Relaxed surfaces of Pd2SiGa (P21)

Miller indices refer to the conventional cell with roughly a = 4.8 Å, b = 4.8 Å, c = 4.8 Å, beta = 90.3°. A slab's termination, or an adsorbate's site, needn't be the most stable one. Unless it was free, the lattice is the bulk crystal's, which may come from another functional.

A (10-2) slab (8 Ga, 16 Pd and 8 Si atoms), relaxed in RPBE:
32
Lattice="4.9248 0 0 0 10.9548 0 0 0 21.7305" pbc="T T F"
Ga 3.146 7.699 7.125
Pd 0.689 6.818 7.296
Ga 0.616 9.564 7.329
Si 1.777 1.623 7.382
Pd 1.806 4.097 7.522
Pd 4.285 2.421 7.684
Si 4.192 4.884 7.749
Pd 3.09 10.56 7.896
Si 1.761 6.041 9.333
Pd 0.696 0.309 9.54
Pd 1.777 8.516 9.625
Ga 0.763 3.067 9.729
Ga 3.224 1.341 9.835
Pd 4.262 6.836 9.841
Si 4.115 9.325 9.941
Pd 3.218 4.108 10.083
Pd 0.756 4.789 11.647
Si 1.653 10.526 11.789
Pd 1.8 2.06 11.889
Ga 0.761 7.555 11.896
Ga 3.226 5.829 12.001
Pd 4.239 0.381 12.106
Pd 3.158 8.587 12.191
Si 4.223 2.855 12.397
Pd 0.628 9.291 13.835
Si 1.729 4.012 13.982
Pd 1.822 6.475 14.046
Pd 4.269 4.8 14.208
Si 4.24 7.273 14.349
Pd 3.151 2.078 14.434
Ga 3.078 10.287 14.402
Ga 0.683 1.197 14.606

A (10-2) slab with H added as an adsorbate (16 Ga, 1 H, 32 Pd and 16 Si atoms), relaxed in RPBE with the first 32 atoms held:
65
Lattice="9.8497 0 0 0 10.9548 0 0 0 21.7305" pbc="T T F"
Ga 3.146 7.699 5.875
Ga 8.07 7.699 5.875
Pd 0.689 6.818 6.046
Pd 5.614 6.818 6.046
Si 1.777 1.623 6.132
Si 6.702 1.623 6.132
Ga 0.616 9.564 6.079
Ga 5.541 9.564 6.079
Pd 1.806 4.097 6.272
Pd 6.731 4.097 6.272
Pd 4.285 2.421 6.434
Pd 9.21 2.421 6.434
Si 4.192 4.884 6.499
Si 9.117 4.884 6.499
Pd 3.09 10.56 6.646
Pd 8.015 10.56 6.646
Si 1.761 6.041 8.083
Si 6.686 6.041 8.083
Pd 0.696 0.309 8.29
Pd 5.621 0.309 8.29
Pd 1.777 8.516 8.375
Pd 6.702 8.516 8.375
Ga 0.763 3.067 8.479
Ga 5.688 3.067 8.479
Ga 3.224 1.341 8.585
Ga 8.148 1.341 8.585
Pd 4.262 6.836 8.591
Pd 9.187 6.836 8.591
Si 4.115 9.325 8.691
Si 9.04 9.325 8.691
Pd 3.218 4.108 8.833
Pd 8.143 4.108 8.833
Pd 0.75 4.796 10.373
Pd 5.687 4.769 10.44
Si 1.652 10.513 10.539
Si 6.59 10.498 10.513
Pd 6.721 2.045 10.638
Ga 0.779 7.537 10.64
Ga 5.693 7.542 10.641
Pd 1.796 2.054 10.666
Ga 8.155 5.835 10.748
Ga 3.256 5.811 10.775
Pd 4.243 0.374 10.867
Pd 9.16 0.37 10.868
Pd 3.169 8.581 10.942
Pd 8.095 8.574 10.934
Si 4.217 2.84 11.033
Si 9.155 2.848 11.152
Pd 0.652 9.256 12.568
Pd 5.566 9.265 12.582
Si 1.667 3.967 12.689
Si 6.708 4.041 12.785
Pd 1.827 6.423 12.78
Pd 6.774 6.495 12.801
Pd 9.182 4.798 12.966
Pd 4.353 4.771 13.054
Si 4.243 7.24 13.08
Si 9.182 7.267 13.118
Pd 3.25 2.144 13.162
Pd 8.069 2.071 13.178
Ga 8.055 10.21 13.176
Ga 3.067 10.281 13.178
Ga 5.683 1.036 13.253
Ga 0.721 1.242 13.371
H 4.306 3.212 14.05

A (10-2) slab with H added as an adsorbate (16 Ga, 1 H, 32 Pd and 16 Si atoms), relaxed in RPBE with the first 32 atoms held:
65
Lattice="9.8497 0 0 0 10.9548 0 0 0 21.7305" pbc="T T F"
Ga 3.146 7.699 5.875
Ga 8.07 7.699 5.875
Pd 0.689 6.818 6.046
Pd 5.614 6.818 6.046
Si 1.777 1.623 6.132
Si 6.702 1.623 6.132
Ga 0.616 9.564 6.079
Ga 5.541 9.564 6.079
Pd 1.806 4.097 6.272
Pd 6.731 4.097 6.272
Pd 4.285 2.421 6.434
Pd 9.21 2.421 6.434
Si 4.192 4.884 6.499
Si 9.117 4.884 6.499
Pd 3.09 10.56 6.646
Pd 8.015 10.56 6.646
Si 1.761 6.041 8.083
Si 6.686 6.041 8.083
Pd 0.696 0.309 8.29
Pd 5.621 0.309 8.29
Pd 1.777 8.516 8.375
Pd 6.702 8.516 8.375
Ga 0.763 3.067 8.479
Ga 5.688 3.067 8.479
Ga 3.224 1.341 8.585
Ga 8.148 1.341 8.585
Pd 4.262 6.836 8.591
Pd 9.187 6.836 8.591
Si 4.115 9.325 8.691
Si 9.04 9.325 8.691
Pd 3.218 4.108 8.833
Pd 8.143 4.108 8.833
Pd 0.766 4.795 10.398
Pd 5.685 4.793 10.391
Si 1.666 10.511 10.493
Si 6.591 10.529 10.541
Ga 5.689 7.551 10.642
Pd 1.788 2.06 10.654
Pd 6.734 2.068 10.664
Ga 8.151 5.839 10.747
Ga 0.762 7.557 10.656
Ga 3.231 5.839 10.756
Pd 4.244 0.381 10.865
Pd 9.177 0.386 10.869
Pd 8.097 8.583 10.925
Pd 3.154 8.598 10.953
Si 4.226 2.858 11.145
Si 9.134 2.869 11.12
Pd 0.641 9.311 12.606
Pd 5.569 9.266 12.571
Si 1.757 4.039 12.738
Si 6.673 4.03 12.733
Pd 1.841 6.494 12.809
Pd 6.758 6.484 12.802
Pd 9.208 4.822 12.947
Pd 4.286 4.795 12.962
Si 4.253 7.268 13.117
Si 9.171 7.289 13.109
Ga 0.788 0.993 13.215
Pd 3.138 2.085 13.179
Pd 8.103 2.103 13.208
Ga 3.151 10.245 13.17
Ga 7.985 10.207 13.179
Ga 5.62 1.273 13.364
H 9.452 1.841 14.284

A (10-2) slab with H added as an adsorbate (16 Ga, 1 H, 32 Pd and 16 Si atoms), relaxed in RPBE with the first 32 atoms held:
65
Lattice="9.8497 0 0 0 10.9548 0 0 0 21.7305" pbc="T T F"
Ga 3.146 7.699 5.875
Ga 8.07 7.699 5.875
Pd 0.689 6.818 6.046
Pd 5.614 6.818 6.046
Si 1.777 1.623 6.132
Si 6.702 1.623 6.132
Ga 0.616 9.564 6.079
Ga 5.541 9.564 6.079
Pd 1.806 4.097 6.272
Pd 6.731 4.097 6.272
Pd 4.285 2.421 6.434
Pd 9.21 2.421 6.434
Si 4.192 4.884 6.499
Si 9.117 4.884 6.499
Pd 3.09 10.56 6.646
Pd 8.015 10.56 6.646
Si 1.761 6.041 8.083
Si 6.686 6.041 8.083
Pd 0.696 0.309 8.29
Pd 5.621 0.309 8.29
Pd 1.777 8.516 8.375
Pd 6.702 8.516 8.375
Ga 0.763 3.067 8.479
Ga 5.688 3.067 8.479
Ga 3.224 1.341 8.585
Ga 8.148 1.341 8.585
Pd 4.262 6.836 8.591
Pd 9.187 6.836 8.591
Si 4.115 9.325 8.691
Si 9.04 9.325 8.691
Pd 3.218 4.108 8.833
Pd 8.143 4.108 8.833
Pd 0.746 4.789 10.387
Pd 5.682 4.792 10.373
Si 1.654 10.515 10.516
Si 6.585 10.527 10.519
Pd 1.797 2.063 10.638
Pd 6.719 2.058 10.636
Ga 0.756 7.561 10.647
Ga 5.687 7.534 10.657
Pd 4.233 0.377 10.837
Ga 3.231 5.834 10.767
Ga 8.134 5.835 10.76
Pd 9.166 0.381 10.853
Pd 8.091 8.588 10.92
Pd 3.155 8.581 10.998
Si 9.145 2.859 11.147
Si 4.231 2.861 11.152
Pd 5.573 9.269 12.538
Pd 0.618 9.292 12.58
Si 1.705 3.994 12.726
Si 6.62 4.031 12.739
Pd 1.785 6.445 12.77
Pd 6.725 6.482 12.82
Pd 4.241 4.796 12.945
Pd 9.172 4.792 12.954
Si 9.132 7.27 13.108
Ga 3.079 10.302 13.122
Ga 7.991 10.272 13.135
Pd 3.14 2.061 13.176
Pd 8.057 2.091 13.178
Ga 0.663 1.188 13.333
Ga 5.602 1.184 13.333
Si 4.195 7.298 13.339
H 3.758 7.737 14.73

A (10-2) slab with CO added as an adsorbate (1 C, 16 Ga, 1 O, 32 Pd and 16 Si atoms), relaxed in RPBE with the first 32 atoms held:
66
Lattice="9.8497 0 0 0 10.9548 0 0 0 21.7305" pbc="T T F"
Ga 3.146 7.699 5.875
Ga 8.07 7.699 5.875
Pd 0.689 6.818 6.046
Pd 5.614 6.818 6.046
Si 1.777 1.623 6.132
Si 6.702 1.623 6.132
Ga 0.616 9.564 6.079
Ga 5.541 9.564 6.079
Pd 1.806 4.097 6.272
Pd 6.731 4.097 6.272
Pd 4.285 2.421 6.434
Pd 9.21 2.421 6.434
Si 4.192 4.884 6.499
Si 9.117 4.884 6.499
Pd 3.09 10.56 6.646
Pd 8.015 10.56 6.646
Si 1.761 6.041 8.083
Si 6.686 6.041 8.083
Pd 0.696 0.309 8.29
Pd 5.621 0.309 8.29
Pd 1.777 8.516 8.375
Pd 6.702 8.516 8.375
Ga 0.763 3.067 8.479
Ga 5.688 3.067 8.479
Ga 3.224 1.341 8.585
Ga 8.148 1.341 8.585
Pd 4.262 6.836 8.591
Pd 9.187 6.836 8.591
Si 4.115 9.325 8.691
Si 9.04 9.325 8.691
Pd 3.218 4.108 8.833
Pd 8.143 4.108 8.833
Pd 0.755 4.803 10.366
Pd 5.69 4.792 10.388
Si 1.674 10.54 10.539
Si 6.579 10.517 10.509
Pd 6.734 2.059 10.624
Ga 0.764 7.565 10.637
Ga 5.691 7.555 10.647
Ga 3.226 5.841 10.741
Ga 8.144 5.832 10.75
Pd 9.166 0.369 10.839
Pd 1.836 2.093 10.751
Pd 4.231 0.418 10.935
Pd 3.173 8.589 10.908
Pd 8.088 8.589 10.949
Si 4.223 2.893 11.182
Si 9.147 2.86 11.162
Pd 0.638 9.27 12.594
Pd 5.582 9.291 12.595
Si 1.702 4.028 12.671
Si 6.646 4.029 12.759
Pd 1.821 6.484 12.784
Pd 6.749 6.487 12.803
Pd 4.263 4.814 12.944
Pd 9.185 4.806 12.955
Si 4.238 7.279 13.101
Si 9.159 7.272 13.108
Ga 5.679 1.075 13.166
Pd 8.049 2.096 13.187
Ga 3.078 10.03 13.239
Ga 8.046 10.242 13.189
Ga 0.653 1.101 13.264
Pd 3.131 2.114 13.377
C 3.313 2.087 15.32
O 3.407 2.162 16.467

A (10-2) slab with CO added as an adsorbate (1 C, 16 Ga, 1 O, 32 Pd and 16 Si atoms), relaxed in RPBE with the first 32 atoms held:
66
Lattice="9.8497 0 0 0 10.9548 0 0 0 21.7305" pbc="T T F"
Ga 3.146 7.699 5.875
Ga 8.07 7.699 5.875
Pd 0.689 6.818 6.046
Pd 5.614 6.818 6.046
Si 1.777 1.623 6.132
Si 6.702 1.623 6.132
Ga 0.616 9.564 6.079
Ga 5.541 9.564 6.079
Pd 1.806 4.097 6.272
Pd 6.731 4.097 6.272
Pd 4.285 2.421 6.434
Pd 9.21 2.421 6.434
Si 4.192 4.884 6.499
Si 9.117 4.884 6.499
Pd 3.09 10.56 6.646
Pd 8.015 10.56 6.646
Si 1.761 6.041 8.083
Si 6.686 6.041 8.083
Pd 0.696 0.309 8.29
Pd 5.621 0.309 8.29
Pd 1.777 8.516 8.375
Pd 6.702 8.516 8.375
Ga 0.763 3.067 8.479
Ga 5.688 3.067 8.479
Ga 3.224 1.341 8.585
Ga 8.148 1.341 8.585
Pd 4.262 6.836 8.591
Pd 9.187 6.836 8.591
Si 4.115 9.325 8.691
Si 9.04 9.325 8.691
Pd 3.218 4.108 8.833
Pd 8.143 4.108 8.833
Pd 0.739 4.812 10.343
Pd 5.681 4.761 10.469
Si 1.656 10.512 10.541
Si 6.585 10.493 10.515
Pd 6.729 2.036 10.63
Ga 0.783 7.542 10.647
Ga 5.687 7.542 10.641
Pd 1.794 2.06 10.692
Ga 8.142 5.851 10.74
Ga 3.257 5.803 10.781
Pd 4.237 0.38 10.885
Pd 9.165 0.373 10.883
Pd 3.17 8.581 10.941
Pd 8.103 8.579 10.923
Si 4.214 2.83 11.004
Si 9.152 2.85 11.149
Si 1.555 3.929 12.63
Pd 0.662 9.265 12.578
Pd 5.565 9.253 12.585
Si 6.736 4.061 12.762
Pd 1.823 6.395 12.773
Pd 6.773 6.516 12.806
Pd 9.151 4.825 12.963
Pd 4.383 4.769 13.124
Si 4.227 7.247 13.098
Si 9.181 7.289 13.13
Pd 8.07 2.085 13.183
Pd 3.239 2.194 13.222
Ga 8.055 10.176 13.183
Ga 3.095 10.254 13.223
Ga 5.713 0.956 13.258
Ga 0.72 1.181 13.403
C 4.08 3.409 14.714
O 4.166 3.433 15.879
